Relaxed structures from a DFT study of CH2CCH adsorbed on Ni/Si-terminated NiSi(111)

They can include metastable forms and reference structures, such as a clean host or a free molecule. Learned potentials proposed many of the starting structures, and made any amorphous part.

A slab (C3H3Ni42Si48), relaxed in rev-vdW-DF2 with the first 51 atoms held:
96
Lattice="12.2077 0 0 -3.6401 9.4845 0 0 0 25" pbc="T T F"
Si 10.925 0.632 6
Si 5.643 3.794 6
Si 0.36 6.955 6
Ni 10.224 2.833 6.214
Ni 4.942 5.995 6.214
Ni -0.341 9.156 6.214
Si 5.426 0.475 6.349
Si 0.144 3.637 6.349
Si 7.069 6.798 6.349
Si 1.746 1.488 6.425
Si 8.671 4.65 6.425
Si 3.389 7.811 6.425
Ni 3.874 2.291 6.56
Ni -1.409 5.453 6.56
Ni 5.516 8.614 6.56
Si 8.455 1.331 6.774
Si 3.172 4.492 6.774
Si -2.11 7.654 6.774
Ni 6.365 2.25 7.511
Ni 1.083 5.412 7.511
Ni 8.008 8.573 7.511
Ni -0.119 1.743 7.78
Ni 6.806 4.905 7.78
Ni 1.523 8.066 7.78
Si 9.998 2.662 8.517
Si 4.716 5.824 8.517
Si -0.567 8.985 8.517
Ni 2.372 1.702 8.731
Ni 9.297 4.863 8.731
Ni 4.015 8.025 8.731
Si 6.102 0.357 8.942
Si 4.499 2.505 8.866
Si 0.82 3.518 8.942
Si -0.783 5.667 8.866
Si 7.745 6.68 8.942
Si 6.142 8.828 8.866
Ni 8.229 1.16 9.077
Ni 2.947 4.321 9.077
Ni -2.336 7.483 9.077
Si 0.603 0.2 9.291
Si 7.528 3.361 9.291
Si 2.246 6.522 9.291
Ni 10.721 1.119 10.028
Ni 5.438 4.28 10.028
Ni 0.156 7.441 10.028
Ni 4.236 0.612 10.296
Ni -1.046 3.773 10.296
Ni 5.879 6.934 10.296
Si 2.147 1.531 11.033
Si 9.072 4.692 11.033
Si 3.789 7.854 11.033
Ni 6.746 0.561 11.205
Ni 1.431 3.697 11.225
Ni 8.341 6.885 11.341
Si 8.872 1.34 11.402
Si 3.566 4.454 11.407
Si -1.723 7.662 11.432
Si 5.169 2.351 11.506
Si -0.107 5.527 11.463
Si 6.825 8.697 11.532
Ni 0.386 0.001 11.635
Ni 7.305 3.157 11.576
Ni 2.021 6.32 11.564
Si -0.346 2.229 11.784
Si 6.596 5.361 11.784
Si 1.368 8.552 11.765
Ni 9.751 3.129 12.546
Ni 4.459 6.255 12.459
Ni -0.745 9.46 12.493
Ni -1.982 5.755 12.823
Ni 3.269 2.599 12.886
Ni 4.923 8.95 12.853
Si 6.552 0.314 13.609
Si 1.241 3.467 13.619
Ni 5.698 2.532 13.738
Ni 0.446 5.682 13.706
Si 1.067 0.416 13.873
Si 2.585 6.321 13.939
Si 8.298 6.336 13.915
Ni 1.202 8.177 13.949
Ni 7.34 8.871 13.864
Si 9.468 1.261 14.032
Ni -0.562 1.957 13.983
Si 7.834 3.2 13.952
Ni 6.41 5.015 14.003
Si 5.775 7.178 14.04
Si -0.967 7.524 13.957
Si 4.194 4.413 14.065
Si 4.207 0.876 14.267
Si -1.131 4.138 14.264
C 8.611 7.795 15.12
C -2.237 8.399 15.078
C 7.625 8.359 15.941
H -1.82 8.689 16.055
H 6.759 7.778 16.273
H 7.87 9.218 16.573

A slab (C3H3Ni42Si48), relaxed in rev-vdW-DF2 with the first 51 atoms held:
96
Lattice="12.2077 0 0 -3.6401 9.4845 0 0 0 25" pbc="T T F"
Si 10.925 0.632 6
Si 5.643 3.794 6
Si 0.36 6.955 6
Ni 10.224 2.833 6.214
Ni 4.942 5.995 6.214
Ni -0.341 9.156 6.214
Si 5.426 0.475 6.349
Si 0.144 3.637 6.349
Si 7.069 6.798 6.349
Si 1.746 1.488 6.425
Si 8.671 4.65 6.425
Si 3.389 7.811 6.425
Ni 3.874 2.291 6.56
Ni -1.409 5.453 6.56
Ni 5.516 8.614 6.56
Si 8.455 1.331 6.774
Si 3.172 4.492 6.774
Si -2.11 7.654 6.774
Ni 6.365 2.25 7.511
Ni 1.083 5.412 7.511
Ni 8.008 8.573 7.511
Ni -0.119 1.743 7.78
Ni 6.806 4.905 7.78
Ni 1.523 8.066 7.78
Si 9.998 2.662 8.517
Si 4.716 5.824 8.517
Si -0.567 8.985 8.517
Ni 2.372 1.702 8.731
Ni 9.297 4.863 8.731
Ni 4.015 8.025 8.731
Si 6.102 0.357 8.942
Si 4.499 2.505 8.866
Si 0.82 3.518 8.942
Si -0.783 5.667 8.866
Si 7.745 6.68 8.942
Si 6.142 8.828 8.866
Ni 8.229 1.16 9.077
Ni 2.947 4.321 9.077
Ni -2.336 7.483 9.077
Si 0.603 0.2 9.291
Si 7.528 3.361 9.291
Si 2.246 6.522 9.291
Ni 10.721 1.119 10.028
Ni 5.438 4.28 10.028
Ni 0.156 7.441 10.028
Ni 4.236 0.612 10.296
Ni -1.046 3.773 10.296
Ni 5.879 6.934 10.296
Si 2.147 1.531 11.033
Si 9.072 4.692 11.033
Si 3.789 7.854 11.033
Ni 6.729 0.547 11.231
Ni 1.431 3.72 11.22
Ni 8.362 6.888 11.244
Si 8.871 1.356 11.41
Si 3.555 4.495 11.395
Si -1.705 7.671 11.412
Si 5.168 2.356 11.475
Ni 7.313 3.143 11.549
Si -0.106 5.529 11.496
Si 6.812 8.706 11.468
Ni 0.375 0.01 11.59
Ni 2.034 6.337 11.597
Si -0.313 2.234 11.798
Si 6.636 5.377 11.833
Si 1.306 8.556 11.79
Ni 9.771 3.153 12.546
Ni 4.501 6.268 12.47
Ni -0.809 9.462 12.555
Ni 4.9 8.967 12.836
Ni 3.278 2.6 12.863
Ni -1.986 5.79 12.861
Si 6.528 0.276 13.631
Si 1.281 3.459 13.643
Si 8.184 6.646 13.629
Ni 5.734 2.513 13.705
Ni 0.501 5.71 13.718
Ni 7.342 8.857 13.723
Si 7.864 3.216 13.919
Si 4.271 4.332 13.931
Si 0.918 0.065 13.952
Si 9.491 1.265 14.025
Ni -0.51 1.877 13.985
Si 2.639 6.554 14.006
Si -1.081 7.566 14.043
Ni 1.105 8.23 13.983
Ni 6.467 5.052 14.103
Si -1.048 4.099 14.22
Si 5.743 7.334 14.169
Si 4.172 0.934 14.264
C 3.743 5.607 15.29
C 5.153 6.143 15.499
H 3.234 5.28 16.209
C 6.076 5.457 16.279
H 7.027 5.912 16.561
H 5.774 4.57 16.845

A slab (C3H3Ni42Si48), relaxed in rev-vdW-DF2 with the first 51 atoms held:
96
Lattice="12.2077 0 0 -3.6401 9.4845 0 0 0 25" pbc="T T F"
Si 10.925 0.632 6
Si 5.643 3.794 6
Si 0.36 6.955 6
Ni 10.224 2.833 6.214
Ni 4.942 5.995 6.214
Ni -0.341 9.156 6.214
Si 5.426 0.475 6.349
Si 0.144 3.637 6.349
Si 7.069 6.798 6.349
Si 1.746 1.488 6.425
Si 8.671 4.65 6.425
Si 3.389 7.811 6.425
Ni 3.874 2.291 6.56
Ni -1.409 5.453 6.56
Ni 5.516 8.614 6.56
Si 8.455 1.331 6.774
Si 3.172 4.492 6.774
Si -2.11 7.654 6.774
Ni 6.365 2.25 7.511
Ni 1.083 5.412 7.511
Ni 8.008 8.573 7.511
Ni -0.119 1.743 7.78
Ni 6.806 4.905 7.78
Ni 1.523 8.066 7.78
Si 9.998 2.662 8.517
Si 4.716 5.824 8.517
Si -0.567 8.985 8.517
Ni 2.372 1.702 8.731
Ni 9.297 4.863 8.731
Ni 4.015 8.025 8.731
Si 6.102 0.357 8.942
Si 4.499 2.505 8.866
Si 0.82 3.518 8.942
Si -0.783 5.667 8.866
Si 7.745 6.68 8.942
Si 6.142 8.828 8.866
Ni 8.229 1.16 9.077
Ni 2.947 4.321 9.077
Ni -2.336 7.483 9.077
Si 0.603 0.2 9.291
Si 7.528 3.361 9.291
Si 2.246 6.522 9.291
Ni 10.721 1.119 10.028
Ni 5.438 4.28 10.028
Ni 0.156 7.441 10.028
Ni 4.236 0.612 10.296
Ni -1.046 3.773 10.296
Ni 5.879 6.934 10.296
Si 2.147 1.531 11.033
Si 9.072 4.692 11.033
Si 3.789 7.854 11.033
Ni 6.73 0.577 11.243
Ni 1.438 3.704 11.235
Ni 8.359 6.878 11.222
Si 8.868 1.349 11.418
Si 3.575 4.493 11.417
Si -1.722 7.638 11.424
Si 5.172 2.374 11.481
Si -0.119 5.518 11.498
Si 6.819 8.689 11.484
Ni 0.395 0.002 11.588
Ni 7.299 3.165 11.589
Ni 2.029 6.321 11.579
Si 1.372 8.549 11.721
Si -0.343 2.228 11.789
Si 6.622 5.391 11.795
Ni 4.5 6.28 12.532
Ni -0.77 9.415 12.469
Ni 9.746 3.146 12.56
Ni 3.272 2.584 12.842
Ni -1.989 5.808 12.913
Ni 4.936 8.939 12.85
Si 1.248 3.393 13.637
Si 6.545 0.275 13.658
Ni 5.681 2.464 13.741
Ni 0.454 5.644 13.734
Si 8.203 6.615 13.652
Ni 7.397 8.86 13.7
Si 7.822 3.179 13.95
Ni 1.283 8.082 13.851
Si 0.954 0.228 13.954
Si 9.468 1.228 14.05
Ni -0.567 1.903 13.98
Si 4.235 4.352 14.016
Ni 6.425 5.008 13.979
Si 2.606 6.221 13.957
Si -0.937 7.55 14.035
Si 4.11 0.836 14.211
Si 5.869 7.233 14.206
Si -1.109 4.092 14.252
C -1.634 8.843 15.329
C 3.153 0.243 15.744
H -2.247 8.471 16.166
C 3.438 0.573 17.017
H 4.278 1.226 17.26
H 2.842 0.204 17.857

A slab (C3H3Ni42Si48), relaxed in rev-vdW-DF2 with the first 51 atoms held:
96
Lattice="12.2077 0 0 -3.6401 9.4845 0 0 0 25" pbc="T T F"
Si 10.925 0.632 6
Si 5.643 3.794 6
Si 0.36 6.955 6
Ni 10.224 2.833 6.214
Ni 4.942 5.995 6.214
Ni -0.341 9.156 6.214
Si 5.426 0.475 6.349
Si 0.144 3.637 6.349
Si 7.069 6.798 6.349
Si 1.746 1.488 6.425
Si 8.671 4.65 6.425
Si 3.389 7.811 6.425
Ni 3.874 2.291 6.56
Ni -1.409 5.453 6.56
Ni 5.516 8.614 6.56
Si 8.455 1.331 6.774
Si 3.172 4.492 6.774
Si -2.11 7.654 6.774
Ni 6.365 2.25 7.511
Ni 1.083 5.412 7.511
Ni 8.008 8.573 7.511
Ni -0.119 1.743 7.78
Ni 6.806 4.905 7.78
Ni 1.523 8.066 7.78
Si 9.998 2.662 8.517
Si 4.716 5.824 8.517
Si -0.567 8.985 8.517
Ni 2.372 1.702 8.731
Ni 9.297 4.863 8.731
Ni 4.015 8.025 8.731
Si 6.102 0.357 8.942
Si 4.499 2.505 8.866
Si 0.82 3.518 8.942
Si -0.783 5.667 8.866
Si 7.745 6.68 8.942
Si 6.142 8.828 8.866
Ni 8.229 1.16 9.077
Ni 2.947 4.321 9.077
Ni -2.336 7.483 9.077
Si 0.603 0.2 9.291
Si 7.528 3.361 9.291
Si 2.246 6.522 9.291
Ni 10.721 1.119 10.028
Ni 5.438 4.28 10.028
Ni 0.156 7.441 10.028
Ni 4.236 0.612 10.296
Ni -1.046 3.773 10.296
Ni 5.879 6.934 10.296
Si 2.147 1.531 11.033
Si 9.072 4.692 11.033
Si 3.789 7.854 11.033
Ni 6.729 0.553 11.224
Ni 1.432 3.721 11.276
Ni 8.367 6.882 11.253
Si 8.868 1.335 11.405
Si 3.582 4.499 11.404
Si -0.121 5.552 11.446
Si -1.716 7.68 11.413
Si 5.199 2.375 11.453
Si 6.84 8.693 11.48
Ni 7.327 3.163 11.58
Ni 2.028 6.323 11.566
Ni 0.399 0.057 11.655
Si -0.338 2.244 11.751
Si 6.602 5.38 11.798
Si 1.328 8.543 11.783
Ni 9.727 3.135 12.573
Ni 4.477 6.279 12.563
Ni -0.811 9.45 12.56
Ni 3.308 2.584 12.785
Ni 4.949 8.888 12.835
Ni -1.999 5.775 12.857
Si 6.583 0.257 13.619
Si 8.19 6.556 13.644
Ni 5.747 2.503 13.689
Ni 0.454 5.661 13.666
Ni 7.405 8.782 13.72
Si 1.491 3.577 13.823
Ni -0.642 1.776 13.856
Si 2.574 6.368 13.928
Si 9.425 1.178 14.008
Si 7.863 3.229 13.955
Si 4.213 4.349 14.007
Ni 6.405 5.005 13.992
Si -1.061 7.535 14.013
Ni 1.141 8.167 13.972
Si 4.239 0.895 14.152
Si -1.086 4.089 14.173
Si 5.853 7.215 14.244
Si -2.653 9.409 14.208
C 0.74 2.448 15.198
C -0.537 2.937 15.575
C 1.339 1.162 15.702
H 2.415 1.228 15.949
H 11.134 2.575 16.459
H 0.796 0.779 16.583

A slab (C3H3Ni42Si48), relaxed in rev-vdW-DF2 with the first 51 atoms held:
96
Lattice="12.2077 0 0 -3.6401 9.4845 0 0 0 25" pbc="T T F"
Si 10.925 0.632 6
Si 5.643 3.794 6
Si 0.36 6.955 6
Ni 10.224 2.833 6.214
Ni 4.942 5.995 6.214
Ni -0.341 9.156 6.214
Si 5.426 0.475 6.349
Si 0.144 3.637 6.349
Si 7.069 6.798 6.349
Si 1.746 1.488 6.425
Si 8.671 4.65 6.425
Si 3.389 7.811 6.425
Ni 3.874 2.291 6.56
Ni -1.409 5.453 6.56
Ni 5.516 8.614 6.56
Si 8.455 1.331 6.774
Si 3.172 4.492 6.774
Si -2.11 7.654 6.774
Ni 6.365 2.25 7.511
Ni 1.083 5.412 7.511
Ni 8.008 8.573 7.511
Ni -0.119 1.743 7.78
Ni 6.806 4.905 7.78
Ni 1.523 8.066 7.78
Si 9.998 2.662 8.517
Si 4.716 5.824 8.517
Si -0.567 8.985 8.517
Ni 2.372 1.702 8.731
Ni 9.297 4.863 8.731
Ni 4.015 8.025 8.731
Si 6.102 0.357 8.942
Si 4.499 2.505 8.866
Si 0.82 3.518 8.942
Si -0.783 5.667 8.866
Si 7.745 6.68 8.942
Si 6.142 8.828 8.866
Ni 8.229 1.16 9.077
Ni 2.947 4.321 9.077
Ni -2.336 7.483 9.077
Si 0.603 0.2 9.291
Si 7.528 3.361 9.291
Si 2.246 6.522 9.291
Ni 10.721 1.119 10.028
Ni 5.438 4.28 10.028
Ni 0.156 7.441 10.028
Ni 4.236 0.612 10.296
Ni -1.046 3.773 10.296
Ni 5.879 6.934 10.296
Si 2.147 1.531 11.033
Si 9.072 4.692 11.033
Si 3.789 7.854 11.033
Ni 8.378 6.888 11.229
Ni 6.697 0.556 11.27
Ni 1.397 3.735 11.347
Si 8.855 1.304 11.415
Si 5.199 2.391 11.411
Si 3.573 4.508 11.399
Si -1.692 7.661 11.423
Si -0.096 5.554 11.46
Si 6.815 8.693 11.468
Ni 0.398 0.017 11.603
Ni 7.333 3.158 11.569
Ni 2.047 6.315 11.551
Si -0.325 2.204 11.818
Si 6.631 5.386 11.78
Si 1.309 8.526 11.799
Ni 9.753 3.093 12.54
Ni 4.496 6.291 12.576
Ni -0.803 9.446 12.59
Ni 3.312 2.562 12.694
Ni 4.911 8.889 12.848
Ni -1.941 5.732 12.86
Ni 5.762 2.497 13.62
Si 8.216 6.561 13.613
Si 6.523 0.28 13.66
Ni 0.598 5.685 13.711
Ni 7.347 8.769 13.675
Si 2.648 6.753 13.824
Si 7.88 3.216 13.924
Si -0.808 3.982 13.948
Si 4.328 4.338 13.929
Ni 11.511 1.797 14.002
Ni 6.468 5.008 13.979
Si -1.068 7.512 14.015
Ni 1.056 8.303 14.024
Si -2.729 9.433 13.971
Si 9.388 1.161 14.07
Si 2.002 3.916 14.195
Si 4.097 1.063 14.304
Si 5.846 7.198 14.29
C 0.863 1.455 15.153
C 2.022 2.318 15.177
C 3.219 1.8 15.897
H 0.619 1.031 16.145
H 3.897 2.557 16.316
H 2.97 1.035 16.646
